Relaxed structures from a DFT study of one Fe atom on free-standing pristine monolayer 1H-MoTe2

They can include metastable forms and reference structures, such as a clean host or a free molecule. Learned potentials proposed many of the starting structures, and made any amorphous part.

A slab (FeMo21Te42, net moment 2 μB), relaxed in r2SCAN+rVV10:
64
Lattice="15.928 3.0653 0 -10.6187 12.2614 0 0 0 18" pbc="T T F"
Te 1.763 1.022 6.344
Te 5.311 1.022 6.328
Te -3.545 4.094 6.326
Te -0.006 4.082 6.339
Te 3.536 4.091 6.323
Te 7.075 4.086 6.321
Te 10.614 4.087 6.325
Te 14.157 4.086 6.345
Te 1.761 7.146 6.331
Te -5.316 7.162 6.332
Te -1.776 7.151 6.336
Te 5.305 7.155 6.323
Te 8.848 7.154 6.322
Te -7.087 10.224 6.337
Te -3.544 10.222 6.335
Te -0.001 10.217 6.337
Te 3.532 10.214 6.327
Te 7.078 10.217 6.323
Te -1.764 13.283 6.331
Te 1.773 13.284 6.337
Te 5.307 13.286 6.346
Mo 7.083 2.045 8.122
Mo 10.621 2.045 8.131
Mo -0.004 2.052 8.144
Mo 3.553 2.057 8.116
Mo -1.775 5.107 8.134
Mo 1.766 5.105 8.131
Mo 5.307 5.112 8.118
Mo 8.842 5.109 8.118
Mo 12.366 5.122 8.116
Mo -3.545 8.178 8.13
Mo -0.004 8.17 8.13
Mo 3.531 8.169 8.122
Mo 7.079 8.174 8.118
Mo 10.613 8.18 8.122
Mo -8.843 11.238 8.143
Mo -5.315 11.241 8.134
Mo -1.772 11.241 8.13
Mo 1.77 11.241 8.133
Mo 5.307 11.217 8.116
Mo 8.839 11.244 8.131
Mo 3.528 14.3 8.143
Te 1.775 1.028 9.946
Te 5.317 1.03 9.922
Te -0.003 4.095 9.938
Te 3.547 4.095 9.922
Te 7.075 4.091 9.915
Te 10.605 4.095 9.92
Te 14.146 4.093 9.944
Te 1.767 7.15 9.924
Te -5.316 7.155 9.923
Te -1.776 7.153 9.927
Te 5.309 7.152 9.914
Te 8.844 7.152 9.915
Te 12.374 7.16 9.924
Te -7.077 10.215 9.939
Te -3.542 10.221 9.927
Te -0.003 10.215 9.925
Te 3.536 10.205 9.923
Te 7.075 10.206 9.922
Te -1.77 13.286 9.923
Te 1.76 13.28 9.939
Te 5.306 13.274 9.942
Fe 15.924 3.066 11.679

A slab (FeMo21Te42, net moment 2 μB), relaxed in r2SCAN+rVV10:
64
Lattice="15.928 3.0653 0 -10.6187 12.2614 0 0 0 18" pbc="T T F"
Te 3.54 4.091 6.443
Te 7.075 4.087 6.446
Te 10.617 4.09 6.45
Te -5.31 7.151 6.446
Te 5.307 7.151 6.446
Te 8.849 7.154 6.446
Te 12.383 7.154 6.443
Te -3.545 10.224 6.448
Te -0.004 10.212 6.448
Te 3.539 10.22 6.447
Te 7.075 10.219 6.446
Te -1.765 13.285 6.448
Te 5.309 13.28 6.443
Te 1.766 1.025 6.48
Te 5.308 1.027 6.451
Te -0.003 4.084 6.481
Te 14.16 4.088 6.481
Te -1.776 7.151 6.451
Te 1.77 7.151 6.45
Te -7.083 10.218 6.45
Te 1.773 13.281 6.451
Mo 7.085 2.043 8.243
Mo 10.622 2.045 8.248
Mo 5.304 5.107 8.246
Mo 8.842 5.109 8.241
Mo -3.544 8.181 8.243
Mo -0.004 8.17 8.249
Mo 3.54 8.179 8.242
Mo 7.077 8.175 8.24
Mo 10.62 8.173 8.245
Mo -5.314 11.244 8.248
Mo -1.771 11.24 8.243
Mo 1.764 11.234 8.243
Mo 5.307 11.244 8.246
Mo 8.85 11.235 8.242
Mo -0.002 2.044 8.272
Mo 3.562 2.072 8.253
Mo -1.808 5.116 8.254
Mo 1.802 5.117 8.253
Mo 12.363 5.135 8.252
Mo -8.861 11.207 8.252
Mo 3.55 14.271 8.254
Te 5.325 1.025 10.044
Te 7.078 4.088 10.04
Te 10.599 4.089 10.043
Te -5.312 7.153 10.04
Te -1.783 7.167 10.045
Te 1.778 7.167 10.044
Te 5.311 7.156 10.037
Te 8.843 7.154 10.036
Te -7.073 10.203 10.043
Te -3.542 10.223 10.041
Te -0.005 10.215 10.041
Te 3.538 10.217 10.04
Te 7.078 10.214 10.037
Te -1.767 13.282 10.041
Te 1.761 13.267 10.045
Te 1.815 0.996 10.053
Te -0.003 4.141 10.053
Te 3.555 4.099 10.063
Te 14.11 4.061 10.053
Te 12.368 7.162 10.063
Te 5.309 13.264 10.064
Fe -0.001 2.043 11.557

A slab (FeMo21Te42, net moment 2 μB), relaxed in r2SCAN+rVV10:
64
Lattice="15.928 3.0653 0 -10.6187 12.2614 0 0 0 18" pbc="T T F"
Te 5.31 1.057 6.443
Te -3.54 4.118 6.448
Te 7.077 4.117 6.447
Te 10.618 4.121 6.446
Te 14.152 4.121 6.443
Te -1.776 7.19 6.449
Te 1.765 7.178 6.449
Te 5.309 7.187 6.447
Te 8.845 7.186 6.446
Te 7.079 10.245 6.444
Te 0.005 10.251 6.449
Te -1.774 13.315 6.446
Te 1.767 1.05 6.482
Te -0.007 4.118 6.451
Te 3.539 4.118 6.45
Te -5.314 7.184 6.451
Te 3.543 10.247 6.452
Te -7.083 10.253 6.479
Te -3.54 10.255 6.452
Te 1.768 13.318 6.451
Te 5.312 13.316 6.479
Mo 7.074 2.073 8.246
Mo 10.611 2.076 8.242
Mo -1.774 5.148 8.244
Mo 1.766 5.136 8.249
Mo 5.31 5.146 8.242
Mo 8.847 5.141 8.241
Mo 12.39 5.139 8.246
Mo -3.544 8.21 8.249
Mo -0.002 8.207 8.244
Mo 3.534 8.2 8.244
Mo 7.077 8.209 8.246
Mo 10.619 8.202 8.242
Mo -1.764 11.272 8.244
Mo 1.773 11.272 8.249
Mo -0.039 2.084 8.253
Mo 3.572 2.084 8.252
Mo 5.321 11.238 8.254
Mo 8.836 11.24 8.253
Mo -8.851 11.27 8.272
Mo -5.288 11.3 8.253
Mo 3.516 14.363 8.252
Te -3.542 4.12 10.04
Te -0.013 4.133 10.046
Te 3.547 4.134 10.045
Te 7.08 4.122 10.037
Te 10.613 4.121 10.037
Te -5.304 7.169 10.044
Te -1.773 7.19 10.042
Te 1.764 7.181 10.041
Te 5.308 7.183 10.041
Te 8.848 7.181 10.038
Te 0.003 10.249 10.042
Te 3.532 10.234 10.045
Te -3.524 10.253 10.044
Te -1.771 13.316 10.041
Te 1.751 13.317 10.043
Te 1.767 1.107 10.052
Te 5.324 1.065 10.064
Te 14.138 4.128 10.064
Te -7.034 10.225 10.054
Te 7.079 10.229 10.065
Te 5.261 13.289 10.054
Fe -8.85 11.274 11.557

A slab (FeMo21Te42), relaxed in r2SCAN+rVV10:
64
Lattice="15.928 3.0653 0 -10.6187 12.2614 0 0 0 18" pbc="T T F"
Te 0 4.234 7.101
Te -6.955 10.143 7.102
Te 1.641 13.212 7.101
Te -3.523 4.09 7.197
Te 3.528 4.113 7.204
Te 7.055 4.085 7.208
Te 10.601 4.067 7.203
Te -5.289 7.126 7.203
Te 8.861 7.135 7.209
Te -1.778 7.173 7.2
Te 1.779 7.186 7.203
Te 5.315 7.174 7.209
Te -3.521 10.213 7.198
Te -0.018 10.202 7.198
Te 3.525 10.233 7.198
Te 7.103 10.214 7.204
Te -5.317 13.265 7.197
Te -1.805 13.278 7.204
Te 1.778 1.037 7.27
Te 14.138 4.089 7.271
Te 5.317 13.268 7.27
Fe -0.001 0 9
Mo 7.05 2.03 9
Mo 3.584 2.076 9
Mo -0.007 2.384 9
Mo -1.741 5.136 9
Mo 1.737 5.146 9
Mo 5.292 5.132 9
Mo 8.837 5.084 9
Mo 12.335 5.133 9
Mo -7.035 8.182 9
Mo -3.539 8.178 9
Mo -0.006 8.177 9
Mo 3.538 8.205 9
Mo 7.103 8.178 9
Mo 10.644 8.158 9
Mo -8.552 11.076 9
Mo -5.301 11.199 9
Mo -1.771 11.234 9
Mo 5.313 11.184 9
Mo 1.726 11.252 9
Mo 3.248 14.128 9
Mo -0.016 14.262 9
Te 1.778 1.037 10.73
Te 14.138 4.088 10.729
Te 5.317 13.268 10.73
Te -3.522 4.09 10.803
Te 3.528 4.112 10.796
Te 7.056 4.084 10.791
Te 10.601 4.067 10.797
Te -5.289 7.126 10.797
Te 8.861 7.135 10.791
Te -1.778 7.173 10.8
Te 1.779 7.186 10.797
Te 5.315 7.173 10.792
Te -3.52 10.213 10.802
Te -0.018 10.203 10.802
Te 3.525 10.233 10.802
Te 7.103 10.214 10.797
Te -5.317 13.266 10.803
Te -1.805 13.278 10.795
Te 0 4.234 10.899
Te -6.955 10.143 10.898
Te 1.641 13.212 10.899
